Relaxed crystal structures

Li2Mg(CO3)2 (R-3), relaxed in r2SCAN:
{"group": "R-3", "cell": {"a": 4.685, "c": 15.762}, "sites": [["Li", "6c", 0, 0, 0.2021], ["Mg", "3a", 0, 0, 0], ["C", "6c", 0, 0, 0.4129], ["O", "18f", 0.0248, 0.2861, 0.5862]]}

LiLa2Cr3O6(CO3)2 (P-1), relaxed in r2SCAN:
{"group": "P-1", "cell": {"a": 5.016, "b": 5.041, "c": 10.566, "alpha": 97.56, "beta": 78.56, "gamma": 120.33}, "sites": [["Li", "1a", 0, 0, 0], ["La", "2i", 0.6131, 0.3291, 0.2224], ["Cr", "1f", 0.5, 0, 0.5], ["Cr", "2i", 0.8464, 0.6746, 0.5009], ["C", "2i", 0.3221, 0.657, 0.1208], ["O", "2i", 0.1703, 0.3632, 0.129], ["O", "2i", 0.6119, 0.8063, 0.1342], ["O", "2i", 0.1824, 0.8012, 0.1047], ["O", "2i", 0.2171, 0.0012, 0.3935], ["O", "2i", 0.8622, 0.3274, 0.3959], ["O", "2i", 0.5382, 0.6501, 0.4006]]}

LiY2Cr3O6(CO3)2 (P-1), relaxed in r2SCAN:
{"group": "P-1", "cell": {"a": 4.98, "b": 5.008, "c": 10.448, "alpha": 95.2, "beta": 80.6, "gamma": 120.22}, "sites": [["Li", "1a", 0, 0, 0], ["Y", "2i", 0.5866, 0.3366, 0.2381], ["Cr", "1f", 0.5, 0, 0.5], ["Cr", "2i", 0.8483, 0.6743, 0.5001], ["C", "2i", 0.2938, 0.669, 0.1226], ["O", "2i", 0.2649, 0.3988, 0.1231], ["O", "2i", 0.5656, 0.9119, 0.1232], ["O", "2i", 0.0501, 0.6965, 0.1234], ["O", "2i", 0.2129, 0.0096, 0.3935], ["O", "2i", 0.858, 0.3329, 0.3935], ["O", "2i", 0.5331, 0.6554, 0.3987]]}

LiSc2Cr3O6(CO3)2 (P-1), relaxed in r2SCAN:
{"group": "P-1", "cell": {"a": 4.916, "b": 4.95, "c": 10.065, "alpha": 95.35, "beta": 80.29, "gamma": 120.22}, "sites": [["Li", "1a", 0, 0, 0], ["Sc", "2i", 0.5859, 0.3359, 0.2436], ["Cr", "1f", 0.5, 0, 0.5], ["Cr", "2i", 0.8508, 0.6754, 0.5], ["C", "2i", 0.2923, 0.6686, 0.1314], ["O", "2i", 0.3051, 0.4148, 0.1309], ["O", "2i", 0.5486, 0.936, 0.1303], ["O", "2i", 0.0239, 0.6549, 0.131], ["O", "2i", 0.2184, 0.0143, 0.3878], ["O", "2i", 0.856, 0.3323, 0.3878], ["O", "2i", 0.5358, 0.6522, 0.3939]]}

Li2Sc3Cr3O6(CO3)4 (P-1), relaxed in r2SCAN:
{"group": "P-1", "cell": {"a": 4.868, "b": 4.894, "c": 15.09, "alpha": 93.63, "beta": 92.82, "gamma": 120.18}, "sites": [["Sc", "1a", 0, 0, 0], ["Sc", "2i", 0.4431, 0.7807, 0.3293], ["Li", "2i", 0.7232, 0.3909, 0.1689], ["Cr", "1h", 0.5, 0.5, 0.5], ["Cr", "2i", 0.8521, 0.1761, 0.5], ["C", "2i", 0.3586, 0.6944, 0.0798], ["C", "2i", 0.0863, 0.0882, 0.2537], ["O", "2i", 0.3392, 0.9474, 0.0801], ["O", "2i", 0.1043, 0.4213, 0.0803], ["O", "2i", 0.6327, 0.7149, 0.0798], ["O", "2i", 0.0949, 0.8296, 0.2536], ["O", "2i", 0.3465, 0.3562, 0.2534], ["O", "2i", 0.8172, 0.0786, 0.2536], ["O", "2i", 0.155, 0.4886, 0.4248], ["O", "2i", 0.7943, 0.8078, 0.4247], ["O", "2i", 0.4764, 0.13, 0.4294]]}

Mg2ScCr3O6(CO3)2 (P1), relaxed in r2SCAN:
{"group": "P1", "cell": {"a": 4.873, "b": 4.903, "c": 9.902, "alpha": 95.17, "beta": 80.41, "gamma": 120.19}, "sites": [["Mg", "1a", 0, 0, 0], ["Sc", "1a", 0.5787, 0.3378, 0.2643], ["Mg", "1a", 0.4109, 0.6623, 0.7698], ["Cr", "1a", 0.4955, 0.0003, 0.5162], ["Cr", "1a", 0.8475, 0.6763, 0.5158], ["Cr", "1a", 0.1436, 0.3242, 0.5158], ["C", "1a", 0.29, 0.6686, 0.133], ["C", "1a", 0.7049, 0.3317, 0.8867], ["O", "1a", 0.278, 0.3995, 0.1328], ["O", "1a", 0.5611, 0.9266, 0.1327], ["O", "1a", 0.031, 0.6798, 0.1328], ["O", "1a", 0.7095, 0.5977, 0.8877], ["O", "1a", 0.4365, 0.0699, 0.8882], ["O", "1a", 0.9672, 0.3274, 0.8882], ["O", "1a", 0.2136, 0.012, 0.3963], ["O", "1a", 0.8561, 0.3329, 0.3964], ["O", "1a", 0.533, 0.6539, 0.4023], ["O", "1a", 0.7776, 0.9848, 0.6275], ["O", "1a", 0.1404, 0.6671, 0.6274], ["O", "1a", 0.4609, 0.3461, 0.6198]]}

Li3Sc4Cr3O6(CO3)6 (P-1), relaxed in r2SCAN:
{"group": "P-1", "cell": {"a": 4.838, "b": 4.859, "c": 20.128, "alpha": 85.81, "beta": 92.15, "gamma": 120.15}, "sites": [["Li", "1a", 0, 0, 0], ["Li", "2i", 0.3335, 0.586, 0.2515], ["Sc", "2i", 0.667, 0.2934, 0.1252], ["Sc", "2i", -0.0001, 0.8817, 0.372], ["Cr", "1g", 0, 0.5, 0.5], ["Cr", "2i", 0.3529, 0.1765, 0.5], ["C", "2i", 0.3347, 0.6458, 0.065], ["C", "2i", -0.0007, 0.941, 0.1853], ["C", "2i", 0.6679, 0.2334, 0.315], ["O", "2i", 0.3512, 0.3895, 0.0649], ["O", "2i", 0.5922, 0.9195, 0.0649], ["O", "2i", 0.0605, 0.6285, 0.0651], ["O", "2i", 0.982, 0.1967, 0.1855], ["O", "2i", 0.7423, 0.6669, 0.1855], ["O", "2i", 0.2739, 0.959, 0.1853], ["O", "2i", 0.6748, 0.9722, 0.315], ["O", "2i", 0.9306, 0.5023, 0.3148], ["O", "2i", 0.3983, 0.2258, 0.3149], ["O", "2i", 0.6796, 0.5323, 0.4434], ["O", "2i", 0.3199, 0.8522, 0.4433], ["O", "2i", -0.0002, 0.172, 0.4471]]}

Li2Sc3Cr3O6(CO3)4 (P-1), relaxed in HSE06:
{"group": "P-1", "cell": {"a": 4.88, "b": 4.904, "c": 15.224, "alpha": 93.72, "beta": 92.6, "gamma": 120.16}, "sites": [["Sc", "1a", 0, 0, 0], ["Sc", "2i", 0.4455, 0.7792, 0.3311], ["Li", "2i", 0.7255, 0.3886, 0.1703], ["Cr", "1h", 0.5, 0.5, 0.5], ["Cr", "2i", 0.8482, 0.1742, 0.5], ["C", "2i", 0.3574, 0.6942, 0.079], ["C", "2i", 0.0893, 0.0868, 0.2561], ["O", "2i", 0.3337, 0.9429, 0.0795], ["O", "2i", 0.1075, 0.4211, 0.0798], ["O", "2i", 0.6313, 0.7189, 0.0789], ["O", "2i", 0.1022, 0.8322, 0.2561], ["O", "2i", 0.3453, 0.3549, 0.2556], ["O", "2i", 0.8202, 0.073, 0.2561], ["O", "2i", 0.1574, 0.4898, 0.4267], ["O", "2i", 0.7946, 0.8079, 0.4266], ["O", "2i", 0.4775, 0.1284, 0.43]]}

LiLa2V3O6(CO3)2 (P-1), relaxed in r2SCAN:
{"group": "P-1", "cell": {"a": 5.022, "b": 4.986, "c": 10.665, "alpha": 98.79, "beta": 78.07, "gamma": 119.91}, "sites": [["Li", "1a", 0, 0, 0], ["La", "2i", 0.611, 0.3292, 0.2208], ["V", "1f", 0.5, 0, 0.5], ["V", "2i", 0.8586, 0.6825, 0.5008], ["C", "2i", 0.3194, 0.652, 0.1188], ["O", "2i", 0.1639, 0.3585, 0.1315], ["O", "2i", 0.6084, 0.7982, 0.132], ["O", "2i", 0.1864, 0.7999, 0.0984], ["O", "2i", 0.2173, 0.0018, 0.387], ["O", "2i", 0.8569, 0.3226, 0.3922], ["O", "2i", 0.5371, 0.6492, 0.4003]]}

NaLi4Sc6Cr3O6(CO3)10 (P-1), relaxed in r2SCAN:
{"group": "P-1", "cell": {"a": 4.826, "b": 4.841, "c": 30.574, "alpha": 91.78, "beta": 91.42, "gamma": 120.11}, "sites": [["Na", "1a", 0, 0, 0], ["Li", "2i", 0.3897, 0.727, 0.1706], ["Li", "2i", 0.7787, 0.4507, 0.3363], ["Sc", "2i", 0.6956, 0.3655, 0.0889], ["Sc", "2i", 0.0841, 0.0888, 0.2531], ["Sc", "2i", 0.4717, 0.8124, 0.4157], ["Cr", "1h", 0.5, 0.5, 0.5], ["Cr", "2i", 0.8532, 0.1767, 0.5], ["C", "2i", 0.3492, 0.6845, 0.0483], ["C", "2i", 0.0413, 0.0456, 0.1281], ["C", "2i", 0.7382, 0.4083, 0.2134], ["C", "2i", 0.43, 0.7692, 0.2928], ["C", "2i", 0.1266, 0.1329, 0.378], ["O", "2i", 0.386, 0.4397, 0.048], ["O", "2i", 0.5948, 0.9664, 0.048], ["O", "2i", 0.0665, 0.6471, 0.048], ["O", "2i", 0.0308, 0.306, 0.1281], ["O", "2i", 0.78, 0.7741, 0.1282], ["O", "2i", 0.3132, 0.0566, 0.128], ["O", "2i", 0.7539, 0.1507, 0.2134], ["O", "2i", 0.9966, 0.6822, 0.2133], ["O", "2i", 0.4637, 0.392, 0.2134], ["O", "2i", 0.4138, 0.0266, 0.2929], ["O", "2i", 0.1718, 0.4951, 0.2929], ["O", "2i", 0.7046, 0.786, 0.2928], ["O", "2i", 0.1327, 0.8703, 0.378], ["O", "2i", 0.3904, 0.4019, 0.378], ["O", "2i", 0.8569, 0.1263, 0.378], ["O", "2i", 0.1669, 0.5012, 0.4626], ["O", "2i", 0.8076, 0.8214, 0.4626], ["O", "2i", 0.4881, 0.1435, 0.4651]]}

NaLi4Sc6Cr3O6(CO3)10 (P1), relaxed in r2SCAN:
{"group": "P1", "cell": {"a": 4.825, "b": 4.841, "c": 30.614, "alpha": 91.79, "beta": 91.41, "gamma": 120.11}, "sites": [["Na", "1a", 0.777, 0.4492, 0.3292], ["Li", "1a", 0.999, 0.9981, 0.9941], ["Li", "1a", 0.3874, 0.7218, 0.1589], ["Li", "1a", 0.6103, 0.274, 0.8295], ["Li", "1a", 0.2211, 0.5493, 0.6641], ["Sc", "1a", 0.6934, 0.36, 0.0765], ["Sc", "1a", 0.0814, 0.0836, 0.2405], ["Sc", "1a", 0.4715, 0.8132, 0.4166], ["Sc", "1a", 0.3048, 0.6362, 0.9119], ["Sc", "1a", 0.9159, 0.9118, 0.7473], ["Sc", "1a", 0.528, 0.1873, 0.5849], ["Cr", "1a", 0.4997, 0.5, 0.5007], ["Cr", "1a", 0.8529, 0.1765, 0.5007], ["Cr", "1a", 0.1466, 0.8233, 0.5007], ["C", "1a", 0.3475, 0.6795, 0.0369], ["C", "1a", 0.0393, 0.0406, 0.1162], ["C", "1a", 0.7358, 0.4034, 0.2014], ["C", "1a", 0.4277, 0.7647, 0.2812], ["C", "1a", 0.126, 0.1336, 0.3777], ["C", "1a", 0.6508, 0.3167, 0.9516], ["C", "1a", 0.9589, 0.9556, 0.8723], ["C", "1a", 0.2619, 0.5924, 0.787], ["C", "1a", 0.57, 0.2312, 0.7077], ["C", "1a", 0.873, 0.8668, 0.6226], ["O", "1a", 0.3631, 0.4219, 0.0369], ["O", "1a", 0.606, 0.9534, 0.0369], ["O", "1a", 0.0731, 0.6633, 0.037], ["O", "1a", 0.0234, 0.2981, 0.1163], ["O", "1a", 0.7809, 0.7666, 0.1163], ["O", "1a", 0.3138, 0.057, 0.1162], ["O", "1a", 0.7462, 0.143, 0.2014], ["O", "1a", 0.9971, 0.6749, 0.2014], ["O", "1a", 0.4639, 0.3925, 0.2015], ["O", "1a", 0.3907, 0.0093, 0.2815], ["O", "1a", 0.1823, 0.4826, 0.2814], ["O", "1a", 0.7105, 0.8023, 0.2814], ["O", "1a", 0.1544, 0.8841, 0.3775], ["O", "1a", 0.3765, 0.412, 0.3773], ["O", "1a", 0.8468, 0.1046, 0.3774], ["O", "1a", 0.1659, 0.5004, 0.4634], ["O", "1a", 0.808, 0.8212, 0.4633], ["O", "1a", 0.4879, 0.1441, 0.4659], ["O", "1a", 0.6351, 0.5744, 0.9516], ["O", "1a", 0.3922, 0.0428, 0.9517], ["O", "1a", 0.9251, 0.3329, 0.9516], ["O", "1a", 0.9746, 0.698, 0.8722], ["O", "1a", 0.2174, 0.2296, 0.8722], ["O", "1a", 0.6845, 0.9394, 0.8723], ["O", "1a", 0.2464, 0.8501, 0.787], ["O", "1a", 0.0032, 0.3185, 0.787], ["O", "1a", 0.5362, 0.6084, 0.787], ["O", "1a", 0.5862, 0.9739, 0.7076], ["O", "1a", 0.8281, 0.5054, 0.7076], ["O", "1a", 0.2953, 0.2144, 0.7077], ["O", "1a", 0.867, 0.1293, 0.6226], ["O", "1a", 0.6092, 0.5976, 0.6226], ["O", "1a", 0.1427, 0.8733, 0.6226], ["O", "1a", 0.8329, 0.4988, 0.5381], ["O", "1a", 0.1921, 0.1786, 0.5381], ["O", "1a", 0.5116, 0.8564, 0.5356]]}

NaLi4Sc6Cr3O6(CO3)10 (P-3), relaxed in r2SCAN:
{"group": "P-3", "cell": {"a": 4.834, "c": 30.543}, "sites": [["Na", "1a", 0, 0, 0], ["Li", "2d", "1/3", "2/3", 0.1704], ["Li", "2d", "1/3", "2/3", 0.6641], ["Sc", "2c", 0, 0, 0.2529], ["Sc", "2d", "1/3", "2/3", 0.4148], ["Sc", "2d", "1/3", "2/3", 0.9112], ["Cr", "1b", 0, 0, 0.5], ["Cr", "2d", "1/3", "2/3", 0.5058], ["C", "2c", 0, 0, 0.128], ["C", "2c", 0, 0, 0.3776], ["C", "2d", "1/3", "2/3", 0.0482], ["C", "2d", "1/3", "2/3", 0.2925], ["C", "2d", "1/3", "2/3", 0.7868], ["O", "6g", 0.0018, 0.2669, 0.3776], ["O", "6g", 0.0108, 0.2714, 0.872], ["O", "6g", 0.0257, 0.6762, 0.4638], ["O", "6g", 0.0513, 0.4217, 0.048], ["O", "6g", 0.0759, 0.6833, 0.2926], ["O", "6g", 0.0755, 0.6827, 0.7868]]}

LiSc2Cr3O6(CO3)2 (R-3), relaxed in r2SCAN:
{"group": "R-3", "cell": {"a": 4.931, "c": 29.829}, "sites": [["Li", "3a", 0, 0, 0], ["Sc", "6c", 0, 0, 0.2528], ["Cr", "3b", 0, 0, 0.5], ["Cr", "6c", 0, 0, 0.1601], ["C", "6c", 0, 0, 0.377], ["O", "18f", 0.3416, 0.4097, 0.0435], ["O", "18f", 0.3623, 0.0184, 0.1305]]}

LiAl2Cr3O6(CO3)2 (R-3), relaxed in r2SCAN:
{"group": "R-3", "cell": {"a": 4.772, "c": 28.558}, "sites": [["Li", "3a", 0, 0, 0], ["Al", "6c", 0, 0, 0.2517], ["Cr", "3b", 0, 0, 0.5], ["Cr", "6c", 0, 0, 0.1589], ["C", "6c", 0, 0, 0.3806], ["O", "18f", 0.3684, 0.4147, 0.0464], ["O", "18f", 0.3683, 0.0261, 0.1274]]}

Mg2AlCr3O6(CO3)2 (R3), relaxed in r2SCAN:
{"group": "R3", "cell": {"a": 4.815, "c": 28.728}, "sites": [["Mg", "3a", 0, 0, 0], ["Mg", "3a", 0, 0, 0.2532], ["Al", "3a", 0, 0, 0.7518], ["Cr", "3a", 0, 0, 0.4979], ["Cr", "3a", 0, 0, 0.8405], ["Cr", "3a", 0, 0, 0.1595], ["C", "3a", 0, 0, 0.3795], ["C", "3a", 0, 0, 0.627], ["O", "9b", 0.3527, 0.4072, 0.0452], ["O", "9b", 0.3646, 0.0283, 0.1255], ["O", "9b", 0.305, 0.3201, 0.2033], ["O", "9b", 0.3413, 0.9385, 0.2942]]}

Mg14AlCr3O6(CO3)14 (R3), relaxed in r2SCAN:
{"group": "R3", "cell": {"a": 4.687, "c": 118.223}, "sites": [["Mg", "3a", 0, 0, 0], ["Mg", "3a", 0, 0, 0.0623], ["Mg", "3a", 0, 0, 0.749], ["Mg", "3a", 0, 0, 0.4365], ["Mg", "3a", 0, 0, 0.1241], ["Mg", "3a", 0, 0, 0.8117], ["Mg", "3a", 0, 0, 0.4992], ["Mg", "3a", 0, 0, 0.1868], ["Mg", "3a", 0, 0, 0.8744], ["Mg", "3a", 0, 0, 0.562], ["Mg", "3a", 0, 0, 0.2495], ["Mg", "3a", 0, 0, 0.9371], ["Mg", "3a", 0, 0, 0.6247], ["Mg", "3a", 0, 0, 0.3123], ["Al", "3a", 0, 0, 0.6873], ["Cr", "3a", 0, 0, 0.3733], ["Cr", "3a", 0, 0, 0.7088], ["Cr", "3a", 0, 0, 0.039], ["C", "3a", 0, 0, 0.344], ["C", "3a", 0, 0, 0.4053], ["C", "3a", 0, 0, 0.0929], ["C", "3a", 0, 0, 0.7805], ["C", "3a", 0, 0, 0.4681], ["C", "3a", 0, 0, 0.1556], ["C", "3a", 0, 0, 0.8432], ["C", "3a", 0, 0, 0.5308], ["C", "3a", 0, 0, 0.2184], ["C", "3a", 0, 0, 0.9059], ["C", "3a", 0, 0, 0.5935], ["C", "3a", 0, 0, 0.2811], ["C", "3a", 0, 0, 0.9686], ["C", "3a", 0, 0, 0.6562], ["O", "9b", 0.3528, 0.4011, 0.0104], ["O", "9b", 0.3586, 0.0231, 0.0301], ["O", "9b", 0.3086, 0.3219, 0.0497], ["O", "9b", 0.3399, 0.9441, 0.072], ["O", "9b", -0.0008, 0.7252, 0.0929], ["O", "9b", -0.0012, 0.2739, 0.7805], ["O", "9b", -0.0012, 0.725, 0.4681], ["O", "9b", -0.0012, 0.2739, 0.1557], ["O", "9b", -0.0012, 0.725, 0.8432], ["O", "9b", -0.0012, 0.2739, 0.5308], ["O", "9b", -0.0012, 0.725, 0.2184], ["O", "9b", -0.0011, 0.2739, 0.9059], ["O", "9b", -0.0011, 0.725, 0.5935], ["O", "9b", -0.0011, 0.2739, 0.2811], ["O", "9b", -0.001, 0.725, 0.9687], ["O", "9b", 0.0009, 0.275, 0.6562]]}
